Relaxed structures from a DFT study of interstitial H in amorphous In2O3

They can include metastable forms and reference structures, such as a clean host or a free molecule. Learned potentials proposed many of the starting structures, and made any amorphous part.

A periodic cell (HIn72O108, charge +1), relaxed in HSE06:
181
Lattice="13.4625 0 0 0 13.4625 0 0 0 13.4625" pbc="T T T"
In 5.405 3.24 0.041
O 4.013 8.325 0.102
In 0.674 2.94 0.277
O 11.737 6.857 0.266
O 7.28 7.082 0.258
O 12.413 9.516 0.32
In 6.836 13.379 0.441
O 3.048 11.169 0.521
O 9.562 4.522 0.607
O 1.079 7.162 0.725
In 12.451 0.109 0.821
O 12.521 4.229 0.817
In 5.329 6.695 0.822
In 4.883 10.292 0.783
O 10.901 1.653 0.858
In 8.329 10.65 0.887
O 5.351 1.301 0.974
O 8.149 1.524 1.046
O 0.268 11.917 1.131
In 10.771 8.375 1.246
O 6.667 4.155 1.41
O 2.401 3.291 1.549
O 2.923 0.309 1.636
In 8.182 5.783 1.591
O 3.427 6.204 1.634
In 12.949 6.096 1.827
O 5.74 12.018 1.76
O -0.001 1.761 1.941
In 2.612 8.201 1.922
In 9.71 0.433 2.132
O 8.383 12.354 2.053
In 2.105 11.858 2.3
In 12.882 10.163 2.357
In 11.686 2.888 2.463
O 9.616 7.136 2.508
In 7.845 2.886 2.646
O 4.581 9.184 2.6
O 1.475 9.846 2.586
O 10.651 10.001 2.697
In 4.732 0.261 2.809
O 6.252 6.448 2.767
O 7.675 9.777 2.787
In 1.895 1.723 2.941
O 12.639 7.997 2.876
O 11.44 12.995 2.88
In 2.771 4.763 2.964
O 0.919 5.684 3.246
O 9.759 2.177 3.371
O 11.865 4.763 3.481
O 8.342 4.813 3.557
In 6.305 8.335 3.553
In 6.935 11.61 3.635
O 1.271 13.314 3.686
O 3.637 11.793 3.767
O 6.426 0.128 3.97
O 6.302 2.899 3.981
O 2.573 7.942 4.123
In 9.524 8.591 4.075
In 10.72 11.496 4.343
O 3.581 1.267 4.352
O 1.841 3.349 4.389
In 6.294 4.953 4.37
In 10.11 5.445 4.356
In 0.515 7.691 4.411
O 12.841 11.197 4.375
In 12.892 0.02 4.543
O 12.434 2.111 4.46
O 4.163 4.964 4.496
In 3.813 9.774 4.593
In 0.097 4.42 4.836
O 7.773 7.967 4.988
O 8.622 11.877 5.071
O 5.822 10.592 5.216
O 10.641 7.142 5.285
O 5.02 8.009 5.314
In 2.772 12.938 5.268
In 6.519 1.532 5.486
O 10.237 9.889 5.574
H 8.6 11.069 5.633
In 10.743 2.021 5.666
In 3.418 6.588 5.655
O 1.041 6.207 5.795
O 11.069 13.217 5.757
In 3.243 2.972 5.914
O 10.281 4.09 6.022
O 2.392 10.388 6.048
O 8.626 1.743 6.113
O 13.193 8.724 6.135
In 0.274 10.767 6.277
O 0.899 12.812 6.298
O 6.845 4.51 6.408
In 6.675 8.774 6.548
O 13.034 3.992 6.727
O 5.026 2.27 6.785
In 11.135 8.469 6.802
In 8.792 13.221 6.779
O 3.934 12.819 7.037
O 6.712 13.434 6.997
O 1.963 1.878 7.146
O 3.745 4.857 7.143
In 8.588 3.845 7.272
In 5.784 11.525 7.265
O 2.881 7.555 7.401
O 7.66 10.519 7.419
In 0.663 7.255 7.604
O 11.55 1.684 7.697
In 11.515 4.983 7.683
O 4.958 9.704 7.927
In 5.479 4.027 8.009
In 2.897 9.65 7.955
In 0.207 2.545 8.117
O 12.075 6.956 8.119
O 12.691 11.196 8.098
In 2.022 13.35 8.09
O 6.901 7.618 8.213
In 11.742 13.085 8.223
In 5.162 0.675 8.348
O 9.585 5.413 8.297
O 9.739 12.424 8.341
O 10.152 8.788 8.594
O 1.111 8.942 8.75
O 8.917 2.567 8.889
O 1.171 5.703 8.905
In 3.156 6.062 8.912
O 0.211 0.439 8.965
In 9.06 10.49 9.028
O 2.251 11.42 9.136
O 12.265 3.834 9.323
O 5.694 2.319 9.42
O 6.978 4.734 9.362
In 8.195 6.51 9.355
O 5.648 12.284 9.432
O 3.4 0.672 9.547
In 5.785 8.697 9.644
In 10.768 2.458 9.814
O 4.155 4.496 9.902
In 0.249 10.402 9.852
O 1.281 2.889 9.971
In 11.219 7.567 10.013
O 4.146 7.467 10.066
O 11.363 0.541 10.399
In 3.282 2.614 10.401
In 7.484 2.686 10.359
O 7.511 9.765 10.44
In 0.379 4.778 10.536
In 3.765 12.122 10.487
O 10.041 11.184 10.778
O 6.702 7.136 10.927
In 0.026 0.354 10.987
O 9.436 7.12 10.971
O 12.301 9.05 10.986
O 4.561 10.137 10.986
In 5.727 5.327 11.082
O 12.397 6.173 11.253
In 6.486 11.295 11.431
O 13.166 11.751 11.391
O 8.666 1.386 11.567
O 10.542 3.511 11.635
O 1.835 6.929 11.592
In 3.204 8.556 11.584
In 9.77 13.076 11.576
O 1.416 9.607 11.762
O 2.282 12.939 11.821
O 6.787 3.699 11.996
In 8.006 8.281 12.136
O 3.863 2.312 12.342
In 11.377 10.579 12.262
O 5.217 12.735 12.314
O 1.308 4.301 12.369
In 0.03 7.897 12.427
O 8.014 12.227 12.639
In 11.17 5.128 12.74
O 0.094 1.177 12.795
In 1.301 11.351 12.823
O 4.588 5.266 12.879
In 9.349 2.651 13.123
In 3.663 0.41 13.162
In 2.484 5.769 13.173
O 6.666 9.93 13.204
O 10.952 12.453 13.231
O 9.537 9.346 13.274

A periodic cell (HIn72O108, charge +1), relaxed in r2SCAN:
181
Lattice="13.4625 0 0 0 13.4625 0 0 0 13.4625" pbc="T T T"
In 5.389 3.238 0.109
O 7.281 6.959 0.14
O 4.051 8.305 0.064
O 11.736 6.823 0.208
In 0.673 2.908 0.277
O 12.486 9.496 0.285
O 2.983 11.028 0.54
In 6.878 13.402 0.467
O 9.575 4.483 0.665
O 1.093 7.139 0.65
O 12.494 4.182 0.782
In 4.896 10.288 0.784
In 12.383 0.084 0.875
In 5.35 6.671 0.851
In 8.453 10.625 0.853
O 5.335 1.285 0.999
O 10.834 1.6 0.955
O 8.127 1.55 1.159
In 10.833 8.348 1.246
O 0.246 11.901 1.174
O 2.459 3.253 1.514
O 6.614 4.215 1.469
In 8.204 5.807 1.595
O 3.432 6.196 1.623
O 2.905 0.261 1.65
In 12.945 6.044 1.769
O 5.743 12.004 1.753
In 2.593 8.196 1.861
O 8.363 12.393 1.896
O 0.005 1.765 1.962
In 2.091 11.825 2.317
In 9.661 0.426 2.38
In 12.868 10.18 2.381
In 11.67 2.881 2.477
O 9.622 7.145 2.486
O 4.543 9.161 2.571
In 7.836 2.943 2.685
O 1.467 9.81 2.673
O 10.66 10.029 2.65
In 4.718 0.196 2.834
O 6.287 6.523 2.775
O 12.613 7.97 2.786
O 7.782 9.748 2.762
In 1.901 1.715 2.946
In 2.787 4.74 2.949
O 11.487 13.018 2.92
O 0.912 5.631 3.182
O 9.755 2.225 3.496
O 11.857 4.772 3.457
O 8.342 4.848 3.578
In 6.289 8.423 3.577
In 7.135 11.663 3.563
O 1.266 13.303 3.702
O 3.622 11.77 3.803
O 6.3 2.944 4.033
In 9.481 8.628 4.039
O 6.355 0.084 4.053
O 2.553 7.857 4.068
In 0.472 7.635 4.341
O 3.58 1.261 4.366
O 1.863 3.342 4.386
In 6.328 5.027 4.408
In 10.12 5.445 4.381
O 12.853 11.166 4.42
In 10.733 11.485 4.4
O 12.452 2.138 4.499
O 4.191 4.931 4.492
In 3.685 9.7 4.534
In 12.913 0.01 4.602
O 8.844 12.386 4.621
In 0.071 4.35 4.816
O 7.761 7.915 4.995
O 5.934 10.507 4.973
O 10.647 7.18 5.228
O 4.989 8.05 5.332
In 2.719 12.952 5.281
In 6.611 1.555 5.496
In 3.416 6.553 5.618
O 10.135 9.906 5.607
In 10.717 1.972 5.698
O 0.991 6.155 5.73
In 3.298 2.965 5.9
O 11.213 13.213 5.889
O 10.316 4.08 6.039
O 13.136 8.686 6.043
O 2.451 10.387 6.098
O 8.638 1.687 6.22
In 0.309 10.686 6.357
O 0.902 12.765 6.363
O 6.898 4.591 6.453
In 6.742 8.856 6.526
In 8.73 12.9 6.629
In 5.653 11.583 6.736
O 5.104 2.315 6.815
O 13.112 3.984 6.763
In 11.091 8.47 6.781
O 3.956 12.845 7.022
O 6.676 13.409 6.983
O 2.042 1.806 7.137
O 3.735 4.865 7.153
In 8.616 3.77 7.297
O 2.807 7.54 7.3
O 7.606 10.742 7.387
In 0.62 7.25 7.513
O 11.562 1.751 7.749
In 11.556 4.938 7.702
O 5.035 9.901 7.848
In 5.503 4.12 8.025
In 2.977 9.553 8.037
In 0.284 2.532 8.127
O 12.039 6.955 8.088
O 12.631 11.195 8.116
In 2.036 13.294 8.146
O 6.869 7.657 8.173
In 11.724 13.108 8.159
In 5.187 0.712 8.31
O 9.62 5.356 8.341
O 9.714 12.446 8.329
O 0.992 9.062 8.504
O 10.016 8.707 8.57
O 8.896 2.51 8.947
O 1.149 5.767 8.881
In 3.136 6.151 8.921
O 0.229 0.453 8.995
In 9.085 10.519 9
H 6.436 11.845 9.037
O 2.304 11.386 9.202
In 8.196 6.539 9.269
O 12.333 3.817 9.377
O 7.033 4.729 9.408
O 5.602 2.361 9.499
O 3.489 0.575 9.586
In 5.792 8.812 9.583
O 5.95 12.436 9.637
O 3.857 7.998 9.68
In 10.796 2.446 9.799
In 0.223 10.383 9.833
O 1.459 2.964 9.891
O 4.229 4.672 9.925
In 11.179 7.516 9.989
O 11.347 0.518 10.414
In 3.441 2.647 10.351
In 7.483 2.634 10.413
O 7.52 9.802 10.404
In 0.445 4.784 10.522
In 3.733 12.129 10.621
O 10.044 11.16 10.766
O 6.532 7.226 10.88
O 12.285 9.01 10.931
In 13.456 0.305 11.02
O 9.373 7.069 10.955
O 4.629 10.22 11.042
In 5.862 5.296 11.168
O 12.408 6.16 11.223
O 13.14 11.705 11.397
O 1.957 6.874 11.506
O 10.471 3.465 11.635
In 3.231 8.593 11.584
In 6.517 11.266 11.556
In 9.775 13.055 11.585
O 8.568 1.307 11.679
O 1.403 9.574 11.708
O 2.204 12.95 11.898
O 6.85 3.651 12.083
In 7.977 8.261 12.104
In 11.369 10.524 12.247
O 3.882 2.343 12.335
O 5.146 12.724 12.327
O 1.294 4.286 12.376
In 0.031 7.855 12.37
In 11.148 5.084 12.709
O 8.031 12.197 12.66
O 0 1.169 12.817
O 4.618 5.238 12.889
In 1.232 11.292 12.852
In 2.523 5.732 13.147
In 3.637 0.464 13.187
In 9.323 2.607 13.181
O 9.592 9.283 13.216
O 6.718 9.863 13.246
O 10.943 12.382 13.241

A periodic cell (HIn72O108, charge +1), relaxed in HSE06:
181
Lattice="13.4625 0 0 0 13.4625 0 0 0 13.4625" pbc="T T T"
In 5.408 3.239 0.081
O 7.265 6.988 0.149
O 4.036 8.316 0.075
O 11.739 6.825 0.24
In 0.645 2.918 0.284
O 12.445 9.496 0.293
O 3.005 11.085 0.548
In 6.884 13.403 0.49
O 9.55 4.501 0.613
O 1.082 7.14 0.674
O 12.493 4.195 0.833
In 5.337 6.677 0.839
In 4.88 10.293 0.812
In 12.398 0.085 0.868
In 8.391 10.62 0.854
O 5.349 1.289 0.984
O 10.86 1.608 0.965
O 8.15 1.552 1.126
In 10.803 8.365 1.22
O 0.25 11.9 1.16
O 6.63 4.205 1.444
O 2.414 3.272 1.532
In 8.202 5.818 1.577
O 3.423 6.193 1.616
O 2.92 0.279 1.653
In 12.947 6.066 1.801
O 5.742 12.016 1.758
In 2.587 8.188 1.873
O 8.369 12.393 1.901
O 0.004 1.759 1.963
In 9.673 0.429 2.346
In 2.085 11.839 2.315
O 9.596 7.181 2.45
In 12.87 10.157 2.373
In 11.686 2.863 2.518
In 7.861 2.95 2.65
O 4.538 9.163 2.585
O 1.469 9.819 2.628
O 10.674 10.006 2.665
In 4.72 0.204 2.826
O 6.28 6.519 2.763
O 12.633 7.97 2.827
O 7.741 9.769 2.752
In 1.899 1.726 2.94
O 11.471 13.004 2.906
In 2.771 4.752 2.953
O 0.909 5.636 3.209
O 9.742 2.214 3.467
O 11.861 4.75 3.5
O 8.354 4.859 3.555
In 6.287 8.414 3.568
In 7.133 11.667 3.58
O 1.262 13.319 3.691
O 3.592 11.769 3.815
O 6.344 0.083 4.047
O 6.345 2.927 4.013
In 9.495 8.604 4.035
O 2.544 7.872 4.079
O 3.571 1.272 4.346
O 1.864 3.35 4.401
In 6.326 4.994 4.371
In 10.12 5.394 4.417
In 0.478 7.648 4.377
O 12.853 11.165 4.401
In 10.729 11.47 4.394
O 12.42 2.103 4.503
O 4.197 4.974 4.463
In 3.691 9.712 4.543
In 12.9 0 4.563
O 8.835 12.335 4.658
In 0.087 4.377 4.845
O 7.755 7.969 4.985
O 5.92 10.533 4.997
O 10.609 7.145 5.239
O 4.992 8.072 5.327
In 2.723 12.988 5.268
In 6.632 1.547 5.485
In 3.442 6.576 5.61
O 10.172 9.873 5.58
In 10.724 1.936 5.737
O 0.962 6.172 5.757
In 3.278 2.95 5.915
O 11.244 13.191 5.879
O 10.31 4.04 6.059
O 13.148 8.698 6.086
O 2.431 10.329 6.109
O 8.644 1.649 6.234
In 0.313 10.71 6.319
O 0.934 12.764 6.346
O 6.899 4.552 6.425
In 6.744 8.877 6.522
In 8.7 12.863 6.647
O 5.099 2.298 6.782
O 13.091 3.967 6.768
In 11.098 8.447 6.77
In 5.631 11.576 6.763
O 3.943 12.842 7.011
O 6.659 13.398 6.974
O 2.033 1.805 7.147
O 3.749 4.848 7.13
In 8.612 3.776 7.3
O 2.821 7.517 7.304
O 7.592 10.749 7.415
In 0.622 7.25 7.547
In 11.548 4.929 7.719
O 11.571 1.722 7.763
O 5.019 9.887 7.856
In 5.504 4.092 7.997
In 2.97 9.535 8.036
In 0.285 2.53 8.14
O 12.039 6.938 8.097
O 12.71 11.214 8.114
In 11.738 13.09 8.143
In 2.024 13.283 8.144
O 6.915 7.708 8.177
In 5.173 0.708 8.289
O 9.603 5.382 8.301
O 9.743 12.406 8.301
O 10.095 8.765 8.567
O 1.046 8.992 8.614
O 1.163 5.772 8.907
In 3.146 6.126 8.899
O 0.238 0.461 9.013
O 8.917 2.565 8.966
In 9.083 10.51 9.017
H 6.45 11.856 9.04
O 2.312 11.386 9.196
In 8.181 6.525 9.267
O 12.327 3.81 9.375
O 7.006 4.737 9.373
O 5.618 2.348 9.461
O 3.489 0.578 9.567
In 5.791 8.805 9.584
O 5.943 12.438 9.623
O 3.888 7.936 9.711
In 10.804 2.433 9.818
In 0.247 10.378 9.839
O 1.466 2.991 9.885
O 4.217 4.642 9.904
In 11.19 7.54 9.992
O 11.338 0.508 10.413
In 3.43 2.631 10.352
In 7.474 2.628 10.397
O 7.502 9.808 10.419
In 0.431 4.787 10.526
In 3.73 12.134 10.611
O 10.028 11.166 10.782
O 9.365 7.114 10.91
O 6.545 7.204 10.868
In 13.42 0.291 11.026
O 12.295 9.016 10.952
O 4.612 10.217 11.017
In 5.825 5.296 11.135
O 12.402 6.168 11.238
O 13.16 11.697 11.394
O 8.617 1.343 11.648
O 1.937 6.9 11.552
In 3.227 8.592 11.581
In 6.491 11.268 11.559
In 9.763 13.055 11.589
O 10.567 3.447 11.667
O 1.414 9.584 11.747
O 2.22 12.954 11.896
O 6.808 3.66 12.028
In 7.968 8.259 12.093
In 11.377 10.542 12.243
O 3.891 2.333 12.328
O 5.128 12.727 12.297
O 1.258 4.305 12.393
In 0.037 7.862 12.387
In 11.183 5.082 12.742
O 8.001 12.22 12.655
O 0.008 1.172 12.811
O 4.608 5.246 12.881
In 1.261 11.313 12.852
In 3.647 0.456 13.185
In 9.382 2.6 13.174
In 2.507 5.735 13.155
O 9.551 9.304 13.22
O 6.678 9.884 13.244
O 10.967 12.41 13.211

A periodic cell (HIn72O108, charge -1), relaxed in r2SCAN:
181
Lattice="13.4625 0 0 0 13.4625 0 0 0 13.4625" pbc="T T T"
In 5.431 3.221 0.026
O 4.092 8.281 0.066
O 11.791 6.859 0.226
O 7.32 7.032 0.177
In 0.669 2.915 0.283
O 12.492 9.508 0.305
In 6.87 13.38 0.458
O 9.602 4.536 0.602
O 2.959 10.911 0.565
O 1.133 7.165 0.663
In 4.928 10.293 0.714
In 5.381 6.64 0.798
In 8.417 10.64 0.829
In 12.413 0.08 0.892
O 12.529 4.202 0.864
O 5.344 1.304 0.976
O 10.888 1.604 1.011
O 8.165 1.542 1.103
In 10.83 8.367 1.241
O 0.266 11.896 1.181
O 6.677 4.195 1.376
O 2.459 3.235 1.508
O 2.92 0.225 1.612
In 8.229 5.803 1.579
O 3.461 6.18 1.599
O 5.738 11.992 1.745
In 12.985 6.08 1.799
In 2.655 8.224 1.865
O 8.347 12.386 1.89
O 0.026 1.752 1.979
In 2.111 11.786 2.321
In 9.659 0.411 2.371
In 12.861 10.19 2.392
In 11.705 2.866 2.545
O 9.63 7.157 2.475
O 4.588 9.194 2.56
In 7.816 2.903 2.655
O 6.295 6.478 2.742
O 1.441 9.783 2.704
O 10.662 10.031 2.664
In 4.73 0.195 2.804
O 12.61 7.973 2.819
O 7.758 9.774 2.764
In 1.925 1.684 2.935
In 2.805 4.728 2.928
O 11.49 13.011 2.927
O 0.957 5.657 3.192
O 9.734 2.204 3.499
O 8.361 4.824 3.537
O 11.872 4.777 3.499
In 6.315 8.379 3.521
In 7.09 11.657 3.631
O 1.289 13.273 3.696
O 3.658 11.762 3.773
O 6.443 0.171 3.921
O 6.287 2.946 4
In 9.508 8.631 4.037
O 2.619 7.891 4.072
O 3.588 1.238 4.345
In 0.543 7.711 4.329
O 1.86 3.332 4.368
In 6.333 5.017 4.379
In 10.111 5.426 4.406
O 12.851 11.168 4.418
In 10.73 11.508 4.421
O 12.428 2.122 4.529
O 4.193 4.935 4.474
In 12.938 0.014 4.618
In 3.815 9.739 4.598
O 8.83 12.376 4.641
In 0.103 4.396 4.828
O 7.776 7.932 4.962
O 5.896 10.601 5.149
O 10.636 7.17 5.24
O 5.039 8.014 5.291
In 2.768 12.896 5.283
In 6.588 1.546 5.485
In 3.428 6.557 5.611
O 10.159 9.903 5.602
In 10.671 1.953 5.723
O 1.011 6.189 5.71
In 3.277 2.94 5.896
O 11.227 13.202 5.889
O 13.153 8.697 6.042
O 10.268 4.065 6.055
O 2.448 10.389 6.088
O 8.609 1.69 6.266
In 0.308 10.707 6.343
O 0.906 12.78 6.333
O 6.88 4.601 6.393
In 6.742 8.911 6.475
In 8.665 12.87 6.661
O 5.082 2.303 6.778
O 13.087 4.026 6.756
In 11.103 8.473 6.782
O 3.92 12.882 7.048
O 6.644 13.436 6.966
O 1.972 1.869 7.136
O 3.678 4.878 7.137
In 5.682 11.58 7.212
O 2.792 7.541 7.289
In 8.563 3.832 7.351
O 7.689 10.738 7.363
In 0.604 7.229 7.507
In 11.505 4.95 7.689
O 11.54 1.751 7.752
O 4.993 9.729 7.805
In 5.45 4.141 7.95
In 2.928 9.543 8.046
In 0.199 2.533 8.118
O 12.035 6.96 8.085
O 12.624 11.182 8.096
In 2.047 13.346 8.113
O 6.926 7.766 8.159
In 11.72 13.109 8.167
O 9.59 5.483 8.263
O 9.715 12.468 8.343
In 5.223 0.722 8.435
O 10.067 8.754 8.575
O 0.968 9.005 8.556
O 1.119 5.743 8.885
In 3.094 6.194 8.943
O 0.224 0.43 8.962
In 9.079 10.532 9.002
O 8.888 2.718 9.055
O 2.236 11.373 9.165
O 6.945 4.852 9.25
In 8.17 6.589 9.261
O 5.377 2.547 9.432
O 12.255 3.837 9.35
O 5.557 12.202 9.407
O 3.401 0.64 9.598
In 5.773 8.805 9.594
O 3.819 8.032 9.685
H 7.045 0.535 9.818
In 0.218 10.402 9.824
In 10.748 2.436 9.889
O 1.322 2.903 9.952
O 4.089 4.752 10.007
In 11.177 7.545 9.986
In 3.354 2.701 10.322
O 11.404 0.496 10.384
In 7.36 2.206 10.38
O 7.518 9.805 10.392
In 0.375 4.76 10.514
In 3.719 12.115 10.529
O 10.077 11.142 10.763
O 9.361 7.116 10.943
O 6.51 7.203 10.891
O 12.293 9.022 10.948
In 0.038 0.339 10.998
In 5.873 5.207 11.06
O 4.612 10.205 11.123
O 12.414 6.199 11.22
In 6.506 11.387 11.36
O 13.153 11.729 11.399
O 1.961 6.898 11.516
O 8.905 1.401 11.637
In 3.235 8.61 11.605
In 9.836 13.033 11.58
O 1.397 9.579 11.712
O 10.82 3.396 11.768
O 6.828 3.511 11.92
O 2.246 12.911 11.888
In 7.95 8.305 12.084
O 3.837 2.371 12.316
In 11.388 10.523 12.26
O 5.205 12.764 12.343
O 1.246 4.329 12.39
In 0.06 7.869 12.374
O 8.023 12.254 12.569
In 11.231 5.118 12.747
O 0.065 1.14 12.833
In 1.244 11.298 12.849
O 4.664 5.216 12.85
In 3.651 0.483 13.142
In 2.553 5.732 13.123
In 9.458 2.625 13.199
O 9.597 9.307 13.219
O 6.738 9.924 13.169
O 10.966 12.378 13.265

A periodic cell (HIn72O108, charge -1), relaxed in HSE06:
181
Lattice="13.4625 0 0 0 13.4625 0 0 0 13.4625" pbc="T T T"
O 4.081 8.3 0.084
O 7.302 7.048 0.173
In 0.637 2.928 0.287
O 11.793 6.867 0.253
O 12.456 9.512 0.312
O 9.582 4.555 0.55
In 6.869 13.383 0.462
O 3.003 11.006 0.556
O 1.125 7.159 0.681
In 5.369 6.647 0.786
In 4.92 10.3 0.759
In 8.364 10.639 0.836
In 12.433 0.079 0.886
O 12.526 4.221 0.91
O 5.365 1.319 0.971
O 10.917 1.608 1.02
O 8.189 1.544 1.064
In 10.8 8.39 1.209
O 0.277 11.896 1.16
O 6.694 4.192 1.352
O 2.411 3.264 1.523
O 2.938 0.255 1.614
In 8.229 5.816 1.558
O 3.453 6.175 1.589
In 12.992 6.105 1.82
O 5.739 12.013 1.754
In 2.648 8.206 1.882
O 8.352 12.392 1.889
O 0.024 1.752 1.975
In 9.673 0.411 2.336
In 2.112 11.808 2.312
O 9.6 7.2 2.428
In 12.871 10.165 2.385
In 11.717 2.848 2.582
In 7.844 2.912 2.611
O 4.576 9.194 2.582
O 1.458 9.799 2.638
O 6.291 6.476 2.73
O 7.701 9.797 2.746
O 10.673 10.005 2.675
In 4.736 0.217 2.796
In 1.92 1.701 2.924
In 2.787 4.744 2.935
O 12.637 7.975 2.858
O 11.477 12.993 2.913
O 0.947 5.662 3.22
O 9.721 2.198 3.461
O 8.375 4.838 3.514
In 6.307 8.37 3.517
O 11.872 4.744 3.55
In 7.084 11.658 3.646
O 1.281 13.293 3.678
O 3.625 11.763 3.788
O 6.408 0.146 3.954
O 6.336 2.921 3.972
In 9.524 8.597 4.032
O 2.6 7.9 4.084
O 3.572 1.257 4.319
In 6.331 4.977 4.339
O 1.856 3.346 4.382
O 4.201 4.983 4.443
In 0.54 7.706 4.372
O 12.853 11.155 4.399
In 10.726 11.487 4.416
O 12.396 2.074 4.534
In 10.108 5.355 4.452
In 3.812 9.755 4.61
In 12.929 13.453 4.59
O 8.82 12.318 4.675
In 0.114 4.418 4.86
O 7.767 7.995 4.953
O 10.594 7.123 5.249
O 5.878 10.623 5.178
O 5.034 8.039 5.29
In 2.769 12.945 5.262
In 6.613 1.543 5.48
In 3.45 6.576 5.609
O 10.197 9.861 5.573
O 0.986 6.198 5.744
In 10.682 1.909 5.763
In 3.247 2.927 5.91
O 11.254 13.168 5.879
O 10.259 4.018 6.09
O 13.154 8.698 6.082
O 2.424 10.32 6.103
O 8.622 1.642 6.266
In 0.312 10.715 6.316
O 0.932 12.768 6.306
O 6.89 4.549 6.357
In 6.736 8.943 6.471
O 5.07 2.294 6.73
In 8.636 12.835 6.676
O 13.065 4.01 6.768
In 11.102 8.438 6.771
O 3.899 12.878 7.03
O 6.631 13.441 6.979
O 1.948 1.852 7.126
O 3.687 4.86 7.115
In 5.665 11.586 7.23
O 2.803 7.511 7.302
In 8.556 3.832 7.369
O 7.677 10.753 7.387
In 0.602 7.228 7.543
In 11.496 4.931 7.718
O 11.552 1.717 7.759
O 4.981 9.737 7.825
In 5.453 4.117 7.912
In 2.926 9.518 8.047
In 0.194 2.52 8.129
O 12.028 6.937 8.096
O 12.693 11.202 8.097
In 2.026 13.326 8.104
O 9.575 5.488 8.246
O 6.974 7.828 8.162
In 11.727 13.091 8.161
O 9.738 12.43 8.315
In 5.18 0.726 8.395
O 10.134 8.801 8.572
O 1.009 8.953 8.638
O 1.124 5.76 8.921
In 3.099 6.173 8.94
O 0.232 0.434 8.981
In 9.079 10.523 9.015
O 8.882 2.739 9.074
O 6.908 4.892 9.202
O 2.242 11.366 9.157
In 8.161 6.591 9.25
O 5.388 2.533 9.384
O 12.238 3.813 9.358
O 5.539 12.235 9.396
O 3.383 0.649 9.569
In 5.776 8.804 9.594
O 3.849 7.986 9.711
In 0.243 10.398 9.825
H 7.041 0.491 9.935
In 10.73 2.424 9.931
O 1.342 2.943 9.924
O 4.08 4.729 9.999
In 11.189 7.569 9.992
In 3.359 2.689 10.318
O 11.397 0.484 10.374
In 7.358 2.171 10.383
O 7.502 9.823 10.405
In 0.355 4.752 10.514
In 3.717 12.125 10.506
O 10.073 11.148 10.773
O 6.524 7.194 10.878
O 9.353 7.164 10.901
In -0.001 0.323 11.005
In 5.854 5.21 11.028
O 12.309 9.027 10.966
O 4.6 10.213 11.088
O 12.41 6.206 11.233
In 6.485 11.39 11.376
O 13.182 11.719 11.394
O 8.988 1.443 11.604
O 1.965 6.922 11.56
In 3.244 8.616 11.608
In 9.826 13.031 11.584
O 10.899 3.398 11.797
O 1.414 9.585 11.753
O 6.792 3.511 11.864
O 2.275 12.916 11.879
In 7.94 8.309 12.076
O 3.853 2.358 12.306
In 11.404 10.543 12.253
O 5.222 12.785 12.34
O 1.215 4.342 12.401
In 0.075 7.875 12.386
O 8.011 12.274 12.565
O 0.072 1.147 12.824
In 11.26 5.125 12.777
O 4.664 5.224 12.843
In 1.284 11.32 12.844
In 3.668 0.475 13.141
In 2.543 5.726 13.126
In 9.522 2.623 13.2
O 9.557 9.333 13.22
O 6.701 9.945 13.17
O 11 12.405 13.231
In 5.45 3.224 13.459
